Relaxed structures from a DFT study of the aqueous equilibrium [BiCl2(H2O)6]⁺ ⇌ [BiCl2(OH)(H2O)2] + 3 H2O + H⁺

They can include metastable forms and fragments. Learned potentials proposed many of the starting structures.

A dissolved species (1 Bi, 2 Cl, 10 H and 5 O atoms, charge +1, singlet), relaxed in B3LYP-D4 in a continuum of water:
18
pbc="F F F"
Bi -0.081 0.036 0.048
Cl -2.575 -0.222 -0.968
Cl 2.445 0.158 1.035
O -0.654 -1.626 1.862
O 0.616 -2.295 -0.722
O -1.063 1.235 2.045
O 0.687 0.327 -2.36
O -0.049 2.509 -0.477
H -0.512 -2.539 1.559
H -1.587 -1.586 2.136
H -0.074 -2.729 -1.251
H 1.394 -2.256 -1.304
H -0.587 1.024 2.866
H -1.027 2.203 1.966
H 0.61 -0.509 -2.851
H 1.631 0.558 -2.401
H 0.479 3.019 0.161
H 0.349 2.693 -1.345

A dissolved species (1 Bi, 2 Cl, 8 H and 4 O atoms, charge +1, singlet), relaxed in B3LYP-D4 in a continuum of water:
15
pbc="F F F"
Bi -0.598 0.068 0.02
Cl -2.515 -1.525 0.697
Cl -1.664 2.114 1.177
O 1.634 1.493 0.141
O 0.27 -0.411 2.255
O -2.082 0.72 -1.946
O 0.901 -2.119 -0.199
H 2.247 1.223 -0.563
H 1.495 2.445 0
H 0.991 0.2 2.488
H 0.665 -1.301 2.283
H -1.777 1.542 -2.368
H -2.054 0.048 -2.649
H 0.659 -2.634 -0.988
H 1.827 -1.863 -0.346

A dissolved species (1 Bi, 2 Cl, 6 H and 3 O atoms, charge +1, singlet), relaxed in B3LYP-D4 in a continuum of water:
12
pbc="F F F"
Bi 0.066 -0.557 -0.233
Cl 0.974 1.483 -1.398
Cl 0.743 -2.101 -2.185
O -1.995 -0.141 -1.516
O -0.883 1.307 1.359
O 2.402 -0.824 0.571
H -2.6 -0.904 -1.485
H -0.248 2.01 1.579
H 2.658 -0.139 1.214
H 2.531 -1.672 1.032
H -2.503 0.608 -1.154
H -1.146 0.929 2.215

A dissolved species (1 Bi, 2 Cl, 4 H and 2 O atoms, charge +1, singlet), relaxed in B3LYP-D4 in a continuum of water:
9
pbc="F F F"
Bi -0.318 0.2 -0.197
Cl 2.167 0.555 -0.143
Cl -0.294 -1.785 1.345
O -0.315 1.531 1.868
O 0.198 -1.445 -1.951
H -0.143 2.475 1.698
H -1.172 1.504 2.331
H 0.442 -1.022 -2.794
H -0.566 -2.013 -2.157

A dissolved species (1 Bi, 2 Cl, 12 H and 6 O atoms, charge +1, singlet), relaxed in B3LYP-D4 in a continuum of water:
21
pbc="F F F"
Bi -0.432 -0.293 -0.285
Cl -1.278 -0.203 -2.784
Cl -2.193 -2.074 0.547
O 0.399 2.239 -0.199
O 1.472 -1.035 1.415
O -2.431 1.281 -0.087
O 0.658 -2.457 -1.076
O -0.89 0.77 2.186
O 1.994 -0.031 -1.482
H -2.498 1.437 0.872
H -0.363 2.834 -0.301
H 1.732 -1.956 1.25
H 0.138 -2.976 -1.711
H -0.118 1.282 2.476
H 2.626 0.381 -0.87
H -1.024 0.103 2.879
H -3.285 0.904 -0.354
H 1.11 -1.032 2.316
H 0.962 2.418 -0.969
H 1.979 0.553 -2.257
H 1.441 -2.147 -1.567

A dissolved species (1 Bi, 2 Cl, 8 H and 4 O atoms, charge +1, singlet), relaxed in B3LYP-D4 in a continuum of water:
15
pbc="F F F"
Bi 0.655 0.193 0.335
Cl 2.702 1.56 1.172
Cl -0.362 2.197 -0.807
O 2.162 0.012 -1.646
O -0.366 -1.121 -1.819
O -1.943 -0.413 0.868
O -0.271 1.142 2.447
H 1.713 -0.615 -2.243
H 3.033 -0.376 -1.451
H -0.64 -2.011 -1.542
H -1.172 -0.714 -2.178
H -2.044 -1.379 0.877
H -2.57 -0.105 0.193
H 0.239 0.924 3.245
H -1.138 0.707 2.55

A dissolved species (1 Bi, 2 Cl, 12 H and 6 O atoms, charge +1, singlet), relaxed in B3LYP-D4 in a continuum of water:
21
pbc="F F F"
Bi 0.529 -0.253 -0.015
Cl 2.274 -0.836 1.878
Cl 2.006 -1.188 -1.989
O -1.656 -0.542 1.467
O 0.163 1.928 1.588
O 2.119 1.706 -0.401
O -1.444 -1.32 -1.557
O -0.682 1.658 -1.425
O 0.031 -2.723 0.355
H -1.583 0.006 2.265
H -1.718 -1.456 1.792
H 0.243 1.723 2.534
H -0.733 2.286 1.483
H 3.061 1.503 -0.28
H 1.886 2.315 0.323
H -2.288 -0.866 -1.395
H -1.284 -1.22 -2.509
H -1.088 1.258 -2.211
H -0.017 2.276 -1.771
H 0.781 -3.327 0.226
H -0.601 -2.93 -0.357

A dissolved species with 12 outer waters (1 Bi, 2 Cl, 36 H and 18 O atoms, charge +1, singlet), relaxed in B3LYP-D4 in a continuum of water:
57
pbc="F F F"
Bi -0.217 -0.88 -0.061
Cl -0.66 -0.498 -2.828
Cl -1.424 -3.005 1.206
O -0.196 1.749 -0.226
O 1.693 -1.595 1.664
O -2.602 -0.582 -0.348
O 0.824 -2.963 -1.129
O -0.682 0.262 2.248
O 2.147 -0.003 -0.944
H -3.204 -0.64 0.44
H -1.055 2.234 -0.153
H 2.017 -2.502 1.426
H 0.142 -3.378 -1.715
H 0.024 0.946 2.353
H 2.672 0.301 -0.16
H -0.526 -0.401 2.962
H -2.91 0.166 -0.923
H 1.263 -1.703 2.539
H 0.23 2.024 -1.073
H 1.982 0.793 -1.502
H 1.583 -2.709 -1.719
O -0.071 -1.873 3.822
H -0.634 -2.525 3.36
H -0.136 -2.066 4.77
O 3.028 -2.095 -2.408
H 2.945 -1.889 -3.352
H 2.845 -1.243 -1.938
O 1.267 2.088 -2.485
H 0.799 1.627 -3.201
H 1.737 2.86 -2.889
O -2.572 3.037 0.141
H -2.548 3.998 0.262
H -2.817 2.648 1.019
O 3.359 0.582 1.433
H 2.89 -0.25 1.675
H 2.732 1.282 1.72
O -3.009 1.658 2.455
H -2.139 1.184 2.476
H -3.087 2.116 3.306
O -4.267 -0.683 1.776
H -3.945 0.161 2.172
H -3.927 -1.381 2.357
O 1.206 2.231 2.022
H 0.764 2.258 1.136
H 1.094 3.111 2.412
O 2.586 4.213 -3.582
H 3.544 4.171 -3.433
H 2.318 5.067 -3.205
O -3.272 1.457 -2
H -3.051 2.16 -1.347
H -2.466 1.334 -2.531
O -1.214 -3.665 -2.798
H -1.242 -2.724 -3.066
H -0.986 -4.149 -3.607
O 2.274 -4.124 0.87
H 1.727 -3.902 0.079
H 3.164 -4.29 0.524

A dissolved species with 12 outer waters (1 Bi, 2 Cl, 32 H and 16 O atoms, charge +1, singlet), relaxed in B3LYP-D4 in a continuum of water:
51
pbc="F F F"
Bi 0.743 -1.153 1.579
Cl 2.519 -2.181 3.318
Cl 2.129 0.991 1.172
O 2.485 -2.182 0.093
O -0.415 -2.252 -0.519
O -1.16 0.403 0.861
O -0.025 -0.115 3.644
H 2.31 -1.924 -0.854
H 3.399 -1.921 0.289
H -0.376 -3.226 -0.715
H -1.282 -1.894 -0.81
H -1.775 0.537 1.625
H -1.705 0.042 0.112
H -0.003 -0.722 4.43
H -0.937 0.272 3.591
O -2.428 1.009 3.169
H -2.416 2.003 3.143
H -3.294 0.738 3.51
O -2.415 -0.588 -1.305
H -3.379 -0.558 -1.392
H -2.041 0.054 -1.976
O -2.145 3.577 -1.864
H -1.632 3.496 -1.024
H -1.79 4.365 -2.302
O -2.064 3.664 2.861
H -1.602 3.576 1.992
H -2.848 4.204 2.68
O 2.994 2.96 -3.45
H 2.814 3.886 -3.223
H 3.942 2.847 -3.274
O 1.521 -1.532 -2.319
H 1.571 -0.548 -2.381
H 0.694 -1.704 -1.811
O 1.724 -4.153 -3.219
H 1.783 -3.19 -3.031
H 2.625 -4.488 -3.091
O -1.246 1.182 -2.933
H -0.305 1.186 -2.641
H -1.592 2.056 -2.634
O -0.063 -4.831 -1.225
H 0.619 -4.681 -1.926
H 0.388 -5.345 -0.538
O -0.774 3.094 0.483
H 0.17 3.314 0.465
H -0.815 2.109 0.561
O 1.407 1.184 -2.098
H 1.999 1.837 -2.545
H 1.585 1.269 -1.144
O 0.338 -1.85 5.687
H -0.323 -2.556 5.763
H 1.089 -2.26 5.216

A dissolved species (1 Bi, 2 Cl, 5 H and 3 O atoms, singlet), relaxed in B3LYP-D4 in a continuum of water:
11
pbc="F F F"
Bi -0.078 0.134 -1.118
Cl 1.329 1.815 -2.539
Cl -2.361 0.722 -2.288
O -0.294 1.712 0.304
O -1.457 -1.134 0.745
O 2.129 -0.393 0.248
H -0.977 1.467 0.952
H -1.621 -2.057 0.488
H -0.933 -1.192 1.561
H 2.191 0.208 1.009
H 2.072 -1.281 0.637

A dissolved species (1 Bi, 2 Cl, 3 H and 2 O atoms, singlet), relaxed in B3LYP-D4 in a continuum of water:
8
pbc="F F F"
Bi -0.608 0.528 -0.843
Cl 1.91 0.622 -1.31
Cl -0.98 2.958 -1.68
O -0.464 1.338 1.119
O 0.074 -1.659 0.471
H -0.251 0.621 1.74
H 0.909 -2.05 0.164
H -0.591 -2.356 0.339

A dissolved species (1 Bi, 2 Cl, 7 H and 4 O atoms, singlet), relaxed in B3LYP-D4 in a continuum of water:
14
pbc="F F F"
Bi -0.213 0.168 0.185
Cl -1.71 2.316 0.475
Cl -1.932 -1.366 1.444
O -1.99 -0.206 -2.034
O 1.483 -1.896 0.112
O 0.792 0.539 2.06
O 1.837 1.687 -0.496
H 1.669 2.138 -1.341
H 1.092 -2.668 -0.329
H 0.246 0.233 2.802
H -2.905 -0.007 -1.777
H 1.676 -2.196 1.016
H -2.004 -1.148 -2.265
H 1.959 2.404 0.149

A dissolved species (1 Bi, 2 Cl, 1 H and 1 O atoms, singlet), relaxed in B3LYP-D4 in a continuum of water:
5
pbc="F F F"
Bi -0.425 -0.836 -0.507
Cl 0.961 -1.768 1.392
Cl -2.07 0.364 1.032
O 0.917 0.807 -0.617
H 0.617 1.433 -1.3

A dissolved species with 12 outer waters (1 Bi, 2 Cl, 29 H and 15 O atoms, singlet), relaxed in B3LYP-D4 in a continuum of water:
47
pbc="F F F"
Bi -0.284 -0.1 -2.609
Cl 1.493 1.373 -4.018
Cl -2.372 1.253 -3.539
O -0.256 1.355 -1.037
O -1.775 -1.323 -1.004
O 1.71 -1.116 -1.464
H 0.173 1.001 -0.228
H -1.72 -2.276 -1.279
H -1.344 -1.301 -0.101
H 2.245 -0.497 -0.904
H 1.44 -1.871 -0.877
O 2.648 -4.751 1.397
H 3.056 -4.31 2.159
H 2.243 -5.551 1.77
O 0.789 3.866 -0.836
H 0.606 3.973 0.117
H 0.38 2.987 -1.033
O -3.127 -0.951 2.632
H -3.489 -0.522 1.815
H -3.185 -0.273 3.322
O -2.347 2.45 0.219
H -2.73 3.156 -0.323
H -1.633 2.044 -0.348
O -0.252 3.395 1.798
H -1.107 3.153 1.371
H -0.482 3.83 2.633
O 3.187 2.796 -1.622
H 2.83 2.377 -2.43
H 2.406 3.293 -1.269
O -0.679 -1.322 1.445
H -0.136 -0.501 1.54
H -1.489 -1.196 1.996
O -1.213 -3.927 -1.579
H -0.882 -4.034 -2.484
H -0.406 -3.802 -1.022
O -3.893 0.125 0.223
H -3.436 0.998 0.23
H -3.305 -0.436 -0.324
O 0.904 0.875 1.579
H 1.787 0.901 1.145
H 0.614 1.8 1.741
O 0.822 -3.16 0.08
H 1.457 -3.72 0.586
H 0.306 -2.64 0.737
O 3.152 0.673 0.028
H 3.254 1.472 -0.56
H 4.043 0.436 0.326

A dissolved species with 12 outer waters (1 Bi, 2 Cl, 27 H and 14 O atoms, singlet), relaxed in B3LYP-D4 in a continuum of water:
44
pbc="F F F"
Bi -1.996 -1.005 -2.926
Cl 0.045 -0.167 -4.215
Cl -3.423 1.086 -3.743
O -1.376 0.149 -1.234
O -0.533 -2.792 -1.991
H -1.78 -0.169 -0.398
H 0.391 -2.511 -1.745
H -0.954 -3.021 -1.116
O 0.305 3.191 2.478
H -0.6 2.888 2.193
H 0.171 4.055 2.898
O 1.185 0.386 -0.381
H 1.339 1.36 -0.335
H 0.269 0.299 -0.748
O 1.981 -2.091 -1.239
H 1.872 -1.144 -0.99
H 2.42 -2.09 -2.12
O -2.072 2.335 1.508
H -1.95 2.603 0.57
H -2.079 1.354 1.48
O 0.622 -0.632 2.094
H 0.902 -0.204 1.245
H 0.926 -0.03 2.817
O 1.166 -3.212 1.279
H 1.555 -2.999 0.407
H 1.066 -2.329 1.706
O -1.501 -3.248 0.485
H -0.585 -3.332 0.848
H -1.78 -2.352 0.764
O 2.854 -1.981 -3.868
H 2.025 -1.567 -4.169
H 2.865 -2.848 -4.304
O 1.317 1.181 4.036
H 2.274 1.307 4.127
H 0.999 1.971 3.532
O 1.206 3.155 -0.195
H 0.327 3.184 -0.632
H 0.993 3.252 0.759
O -1.405 2.818 -1.168
H -1.971 3.198 -1.857
H -1.434 1.833 -1.306
O -1.986 -0.542 1.45
H -1.063 -0.585 1.822
H -2.587 -0.755 2.18

A dissolved species with 12 outer waters (1 Bi, 2 Cl, 31 H and 16 O atoms, singlet), relaxed in B3LYP-D4 in a continuum of water:
50
pbc="F F F"
Bi 0.66 -0.722 -2.029
Cl -1.594 -2.12 -2.515
Cl -0.065 0.757 -4.302
O -0.315 0.714 -0.775
O 2.369 1.341 -2.288
O 0.377 -2.082 -0.007
O 3.07 -1.15 -0.778
H -0.447 1.583 -1.229
H 1.939 2.131 -2.65
H 2.678 1.571 -1.376
H 0.942 -1.825 0.766
H -0.548 -2.136 0.347
H 3.218 -0.319 -0.277
H 3.638 -1.049 -1.574
O 3.171 1.472 0.282
H 2.379 1.511 0.877
H 3.857 2.021 0.69
O 1.765 -1.369 2.217
H 2.727 -1.485 2.228
H 1.42 -1.769 3.059
O -3.577 2.12 -1.668
H -3.389 1.567 -0.878
H -3.542 1.483 -2.42
O -0.994 3.033 -2.122
H -0.774 2.629 -2.982
H -1.948 2.811 -1.984
O 0.63 -2.402 4.439
H -0.298 -2.093 4.281
H 0.912 -1.949 5.249
O -3.229 0.341 -3.796
H -2.36 0.64 -4.131
H -2.993 -0.501 -3.359
O 4.22 -0.477 -3.245
H 3.654 0.31 -3.086
H 5.126 -0.134 -3.292
O -2.116 -2.128 1.12
H -2.461 -1.249 0.805
H -2.73 -2.797 0.781
O -1.855 -1.498 3.756
H -2.023 -1.837 2.84
H -2.62 -1.772 4.284
O 0.822 1.154 1.634
H 0.393 0.99 0.752
H 1.135 0.263 1.917
O -2.681 0.411 0.409
H -2.489 0.788 1.299
H -1.804 0.481 -0.06
O -1.698 1.199 2.921
H -1.762 0.301 3.314
H -0.786 1.241 2.555
